Relaxed surfaces of Hf3O (R-3c)

Miller indices refer to the conventional cell with roughly a = 5.5 Å, c = 15.3 Å. A slab's termination, or an adsorbate's site, needn't be the most stable one. Unless it was free, the lattice is the bulk crystal's, which may come from another functional.

A (0001) slab (18 Hf and 6 O atoms), relaxed in r2SCAN with the first 8 atoms held:
24
Lattice="5.5727 0 0 -2.7863 4.8261 0 0 0 29.0193" pbc="T T F"
Hf 1.844 0.023 12.598
Hf 4.631 1.586 12.598
Hf 1.884 3.217 12.598
O 2.786 1.609 13.872
Hf 3.689 0 15.147
Hf 0.942 1.632 15.147
Hf -1.844 3.194 15.147
O 0 3.217 16.421
Hf 1.868 0.005 7.54
Hf 4.634 1.615 7.54
Hf 1.857 3.206 7.54
O 0 3.217 8.785
Hf 0.899 1.604 10.011
Hf -1.847 3.246 10.011
Hf 0.948 4.803 10.011
O 0 0 11.307
Hf -0.913 1.609 17.717
Hf 1.85 3.231 17.717
Hf -0.937 4.813 17.717
O 0 0 18.936
Hf 3.717 0.077 20.223
Hf 0.994 1.569 20.223
Hf 3.648 3.18 20.223
O 2.786 1.609 21.231

A (0001) slab (36 Hf and 12 O atoms), relaxed in r2SCAN:
48
Lattice="5.5727 0 0 0 9.6521 0 0 0 30.2938" pbc="T T F"
O 5.556 9.648 7.78
Hf 0.962 1.532 8.72
Hf 3.782 0.064 8.793
Hf 0.924 4.831 8.811
Hf 0.861 8.045 8.759
Hf 3.725 3.259 8.874
Hf 3.689 6.412 8.871
O 2.769 1.603 10.073
O 0.011 6.437 10.08
Hf 4.631 1.624 11.307
Hf 1.828 3.187 11.288
Hf 4.671 4.834 11.31
Hf 1.845 6.46 11.299
Hf 4.63 8.031 11.3
Hf 1.871 9.643 11.296
O 5.566 3.229 12.596
O 2.787 8.031 12.594
Hf 0.906 1.605 13.872
Hf 3.733 3.236 13.892
Hf 0.942 4.798 13.889
Hf 3.689 6.445 13.893
Hf 0.938 8.064 13.878
Hf 3.723 9.63 13.876
O 0 0 15.147
O 2.786 4.826 15.147
Hf 1.849 0.022 16.418
Hf 4.635 1.588 16.416
Hf 1.884 3.207 16.401
Hf 4.63 4.854 16.405
Hf 1.84 6.416 16.402
Hf 4.667 8.047 16.422
O 2.786 1.621 17.7
O 0.007 6.423 17.698
Hf 3.702 0.009 18.998
Hf 0.943 1.621 18.993
Hf 3.728 3.192 18.995
Hf 0.902 4.818 18.984
Hf 3.744 6.465 19.006
Hf 0.942 8.028 18.987
O 5.561 3.215 20.214
O 2.804 8.049 20.22
Hf 1.884 3.24 21.423
Hf 1.847 6.393 21.42
Hf 4.711 1.607 21.535
Hf 4.649 4.821 21.483
Hf 1.79 9.588 21.5
Hf 4.611 8.12 21.574
O 0.017 0.004 22.513

A (11-23) slab (60 Hf and 20 O atoms), relaxed in r2SCAN:
80
Lattice="9.6521 0 0 -3.2174 11.6194 0 0 0 27.2249" pbc="T T F"
O 6.434 4.983 7.748
O 0.055 2.658 8.513
Hf 6.545 6.871 8.507
O -1.568 8.505 8.536
Hf 1.627 1.118 8.621
Hf 4.865 1.077 8.607
Hf 8.083 1.065 8.648
Hf 3.226 6.937 8.646
Hf 0.01 6.939 8.654
Hf 8.054 4.224 8.812
Hf 4.877 4.298 8.93
Hf 3.215 10.113 8.948
Hf 1.547 4.247 8.985
Hf -0.054 10.073 8.998
Hf 6.487 10.101 9.028
O 3.211 0.44 9.948
O 1.578 6.222 9.959
Hf -0.018 2.427 10.939
Hf 6.453 2.454 10.908
Hf 3.255 2.442 10.951
Hf 4.81 8.232 10.951
Hf -1.615 8.261 10.956
Hf 1.629 8.254 10.957
O 4.818 4.018 11.154
O 3.227 9.821 11.166
Hf 1.614 11.384 11.349
Hf 0 5.557 11.385
Hf 3.193 5.556 11.353
Hf 6.414 5.594 11.386
Hf -1.567 11.404 11.39
Hf 4.8 11.396 11.399
O 8.042 1.779 12.409
O 6.428 7.58 12.389
Hf 1.607 3.795 13.436
Hf 4.809 3.773 13.383
Hf 8.064 3.772 13.395
Hf -0.002 9.606 13.435
Hf 3.203 9.578 13.393
Hf 6.457 9.584 13.379
O 0 5.345 13.612
O -1.609 11.155 13.612
Hf 0.002 1.084 13.79
Hf 3.196 1.107 13.846
Hf 6.449 1.113 13.832
Hf -1.607 6.896 13.789
Hf 1.588 6.918 13.829
Hf 4.844 6.918 13.842
O 3.224 3.111 14.835
O 1.61 8.912 14.816
Hf 0 5.133 15.84
Hf 3.238 5.097 15.839
Hf -1.65 10.906 15.835
Hf 1.635 10.914 15.826
Hf 6.459 5.134 15.872
Hf 4.82 10.926 15.875
O 6.425 0.87 16.059
O 4.834 6.673 16.071
Hf 1.615 2.429 16.269
Hf 8.023 2.437 16.268
Hf 4.842 2.459 16.274
Hf 3.199 8.237 16.317
Hf 6.397 8.249 16.274
Hf 0.018 8.263 16.286
O 8.074 4.469 17.266
O 6.441 10.251 17.277
Hf 0.054 0.617 18.227
Hf 3.165 0.59 18.197
Hf -1.547 6.444 18.24
Hf 6.437 0.578 18.276
Hf 4.775 6.392 18.295
Hf 1.598 6.467 18.413
Hf -0.01 3.751 18.571
Hf 6.426 3.754 18.579
Hf -1.627 9.572 18.604
Hf 1.57 9.626 18.576
Hf 4.787 9.613 18.618
O 1.568 2.186 18.689
Hf 3.107 3.819 18.718
O -0.055 8.033 18.711
O 3.218 5.707 19.477

A (01-12) slab (36 Hf and 12 O atoms), relaxed in r2SCAN:
48
Lattice="6.0283 0 0 0 11.1453 0 0 0 27.2437" pbc="T T F"
Hf 0.176 1.055 7.728
Hf 3.2 1.785 7.735
Hf 2.334 10.283 8.935
Hf 5.343 3.664 8.99
Hf 2.344 4.538 9.02
Hf 5.361 9.419 8.952
O 3.473 8.429 9.312
O 0.45 5.512 9.374
O 0.431 0.016 9.612
O 3.446 2.79 9.661
Hf 4.479 6.552 9.994
Hf 1.463 7.398 10.03
Hf 4.515 0.935 10.33
Hf 1.505 1.857 10.313
Hf 3.649 9.238 11.513
Hf 0.621 4.674 11.592
Hf 0.682 10.24 11.598
Hf 3.683 3.705 11.674
Hf 2.79 6.495 12.85
Hf 5.81 7.396 12.881
Hf 2.805 0.957 13.04
Hf 5.811 1.87 13.019
O 3.894 8.336 13.534
O 0.877 0 13.622
O 0.877 5.573 13.622
O 3.888 2.809 13.71
Hf 1.971 9.275 14.225
Hf 4.977 10.188 14.203
Hf 1.972 3.749 14.363
Hf 4.992 4.65 14.394
Hf 1.072 0.906 15.646
Hf 4.099 7.441 15.569
Hf 4.133 1.907 15.731
Hf 1.133 6.471 15.651
Hf 0.249 9.288 16.931
Hf 3.267 10.21 16.913
Hf 0.291 3.747 17.214
Hf 3.303 4.593 17.25
O 4.336 8.356 17.583
O 1.323 11.129 17.632
O 4.309 2.717 17.932
O 1.304 5.634 17.87
Hf 5.438 6.608 18.223
Hf 5.448 0.863 18.309
Hf 2.421 1.727 18.292
Hf 2.439 7.482 18.254
Hf 4.582 9.361 19.509
Hf 1.578 10.091 19.515

A (10-10) slab (42 Hf and 14 O atoms), relaxed in r2SCAN:
56
Lattice="5.5727 0 0 0 15.2938 0 0 0 24.6982" pbc="T T F"
Hf 4.415 1.331 7.625
O 2.761 2.561 7.573
Hf 4.567 6.294 7.646
Hf 1.158 8.978 7.625
O 2.811 10.208 7.573
Hf 1.005 13.941 7.646
Hf 1.063 3.833 7.684
Hf 4.51 11.48 7.684
Hf 1.741 1.251 9.042
O 0.12 7.634 9.009
Hf 3.832 8.898 9.042
O 5.453 15.281 9.009
Hf 3.723 3.817 9.146
Hf 1.85 11.464 9.146
Hf 1.967 6.375 9.165
Hf 3.605 14.022 9.165
Hf 4.615 1.302 10.722
Hf 4.709 6.377 10.717
Hf 0.957 8.949 10.722
Hf 0.864 14.024 10.717
Hf 0.99 3.844 10.786
O 2.843 5.099 10.768
Hf 4.582 11.491 10.786
O 2.73 12.746 10.768
Hf 1.814 1.252 12.341
O 0 2.549 12.349
Hf 1.941 6.372 12.349
Hf 3.759 8.899 12.341
O 0 10.196 12.349
Hf 3.631 14.019 12.349
Hf 3.759 3.846 12.357
Hf 1.814 11.493 12.357
O 2.73 -0.001 13.93
Hf 4.582 1.254 13.913
O 2.843 7.645 13.93
Hf 0.99 8.901 13.913
Hf 0.957 3.796 13.976
Hf 4.709 6.368 13.981
Hf 4.615 11.443 13.976
Hf 0.864 14.015 13.981
Hf 1.967 6.37 15.533
Hf 3.605 14.017 15.533
Hf 1.85 1.28 15.552
Hf 3.723 8.927 15.552
Hf 3.832 3.847 15.656
O 0.12 5.111 15.689
Hf 1.741 11.494 15.656
O 5.453 12.758 15.689
Hf 4.51 1.265 17.014
Hf 1.063 8.912 17.014
O 2.811 2.537 17.126
Hf 1.158 3.767 17.073
Hf 4.567 6.451 17.052
O 2.761 10.184 17.126
Hf 4.415 11.414 17.073
Hf 1.005 14.098 17.052

A (11-20) slab (24 Hf and 8 O atoms), relaxed in r2SCAN with the first 11 atoms held:
32
Lattice="6.0283 0 0 0.8768 8.1625 0 0 0 25.2432" pbc="T T F"
Hf 1.09 0.661 11.228
Hf 5.377 3.421 11.228
Hf 3.672 6.122 11.268
O 3.014 0 12.17
O 3.453 4.081 12.17
Hf 3.233 2.041 13.073
Hf 1.528 4.742 13.113
Hf 5.815 7.502 13.113
Hf 4.543 4.742 14.015
Hf 2.801 7.502 14.015
Hf 0.219 2.041 14.055
Hf 1.556 4.796 7.602
Hf 5.787 7.448 7.602
Hf 3.233 2.041 7.693
Hf 0.219 2.041 8.492
Hf 4.518 4.765 8.503
Hf 2.825 7.478 8.503
O 6.01 0.006 9.36
O 0.457 4.075 9.36
Hf 4.115 0.655 10.34
Hf 2.352 3.426 10.34
Hf 0.658 6.122 10.295
O 6.019 0.011 14.947
O 0.448 4.07 14.947
Hf 0.658 6.122 15.771
Hf 4.099 0.597 16.017
Hf 2.368 3.484 16.017
Hf 1.127 0.646 16.727
Hf 5.34 3.435 16.727
Hf 3.672 6.122 16.876
O 3.653 4.176 17.572
O 3.69 8.068 17.572

A (10-11) slab (36 Hf and 12 O atoms), relaxed in r2SCAN:
48
Lattice="5.5727 0 0 0 10.6915 0 0 0 28.8071" pbc="T T F"
Hf 1.797 0.174 7.741
Hf 3.875 8.596 8.421
Hf 0.941 3.077 8.466
O 2.79 1.878 8.591
O 0.027 7.341 8.704
Hf 4.702 0.775 9.056
Hf 1.714 6.164 9.079
Hf 3.608 3.566 9.814
Hf 0.907 8.994 9.858
Hf 4.581 6.516 10.453
Hf 1.872 1.173 10.594
O 2.764 5.34 10.871
O 0.012 0.007 11.001
Hf 0.925 4.143 11.32
Hf 3.766 9.477 11.364
Hf 4.68 1.729 12.111
Hf 1.864 7.041 12.096
Hf 3.729 4.631 12.83
Hf 0.956 9.956 12.88
O 0.006 3.415 13.257
O 2.798 8.732 13.254
Hf 4.645 7.52 13.65
Hf 1.863 2.213 13.661
Hf 0.91 5.099 14.404
Hf 3.687 10.444 14.404
Hf 1.863 7.984 15.146
Hf 4.645 2.677 15.157
O 2.798 1.465 15.554
O 0.006 6.782 15.55
Hf 0.956 0.241 15.927
Hf 3.729 5.566 15.977
Hf 1.864 3.156 16.712
Hf 4.68 8.468 16.696
Hf 3.766 0.72 17.443
Hf 0.925 6.054 17.488
O 0.012 10.19 17.806
O 2.764 4.857 17.936
Hf 1.872 9.024 18.214
Hf 4.581 3.681 18.354
Hf 0.907 1.203 18.95
Hf 3.608 6.631 18.993
Hf 1.714 4.033 19.728
Hf 4.702 9.422 19.752
O 0.027 2.856 20.103
O 2.79 8.319 20.216
Hf 0.941 7.121 20.341
Hf 3.875 1.601 20.386
Hf 1.797 10.023 21.066

A (11-26) slab (36 Hf and 12 O atoms), relaxed in r2SCAN:
48
Lattice="8.2095 0 0 -3.7828 8.88 0 0 0 25.0664" pbc="T T F"
Hf 2.316 4.393 7.63
O 4.52 3.685 7.664
Hf 1.08 7.485 7.653
Hf 3.731 1.556 7.753
O 0.39 3.642 7.895
Hf 6.608 2.902 8.089
Hf 5.172 5.66 8.264
Hf 3.789 8.724 8.262
Hf -0.193 5.194 9.326
Hf 1.11 2.192 9.365
Hf -1.42 8.13 9.386
O 4.714 7.25 9.666
O 0.604 7.245 9.789
Hf 5.197 0.432 10.046
Hf 3.978 3.434 10.015
Hf 2.662 6.376 10.01
Hf 6.821 2.884 11.28
Hf 5.496 5.884 11.31
Hf 4.309 8.813 11.258
O 0.674 2.024 11.554
O 4.801 2.046 11.563
Hf 2.721 1.193 11.898
Hf 1.436 4.102 11.942
Hf 0.176 7.054 11.919
Hf 5.539 0.626 13.147
Hf 4.278 3.578 13.125
Hf 2.993 6.487 13.169
O 0.913 5.634 13.504
O 5.04 5.656 13.513
Hf 0.219 1.796 13.756
Hf -1.107 4.796 13.786
Hf -2.378 7.747 13.809
Hf 0.517 7.248 15.021
Hf 3.053 1.304 15.057
Hf 1.736 4.246 15.052
O 5.11 0.435 15.277
O 1 0.43 15.401
Hf 5.907 2.486 15.74
Hf 4.604 5.488 15.702
Hf 3.351 8.43 15.681
Hf 0.542 2.02 16.802
Hf -1.857 7.836 16.804
Hf -0.894 4.778 16.977
O 5.325 4.038 17.172
Hf 1.984 6.124 17.313
Hf 4.635 0.195 17.413
Hf 3.399 3.287 17.436
O 1.195 3.995 17.403

A (21-31) slab (36 Hf and 12 O atoms), relaxed in r2SCAN with the first 18 atoms held:
48
Lattice="6.0283 0 0 -1.6989 12.5568 0 0 0 25.5742" pbc="T T F"
Hf 3.672 6.387 10.829
Hf 4.104 0.853 11.122
O 3.891 8.577 11.256
Hf 5.377 3.744 11.39
Hf 4.11 10.767 11.683
Hf 1.09 1.054 12.002
O 3.453 4.598 12.162
Hf -0.213 8.142 12.321
Hf 1.096 10.985 12.641
Hf 1.528 5.451 12.934
O 3.014 0.618 13.067
Hf 2.801 8.342 13.201
Hf 3.233 2.808 13.494
Hf 4.543 5.651 13.813
O 0.877 9.196 13.973
Hf 4.938 0.183 14.133
Hf 0.219 3.026 14.452
Hf -1.047 10.049 14.745
Hf 1.664 4.15 7.613
O 1.513 12.094 7.79
Hf 2.628 7.046 7.988
Hf 3.226 1.619 8.16
Hf 4.479 4.438 8.428
O 0.867 8.015 8.634
Hf 3.198 11.513 8.754
Hf 0.222 1.805 9.092
Hf -1.021 8.783 9.308
O 0.45 3.993 9.424
Hf 0.22 11.761 9.414
Hf 0.6 6.16 9.845
Hf 1.969 8.989 10.217
O -1.696 12.543 10.348
Hf 2.366 3.546 10.528
O 0.445 5.221 14.902
Hf 1.889 0.379 14.975
Hf 0.596 7.45 15.33
Hf 2.005 10.25 15.623
O -0.027 1.234 15.788
Hf 2.311 4.851 16.096
Hf 4.015 2.086 16.441
Hf 3.643 7.672 16.375
Hf 5.316 5.009 16.776
O 3.979 9.858 16.762
Hf 4.106 11.98 17.078
Hf 1.072 2.255 17.362
O 3.582 5.897 17.388
Hf -0.069 9.375 17.529
Hf 0.919 12.258 17.816
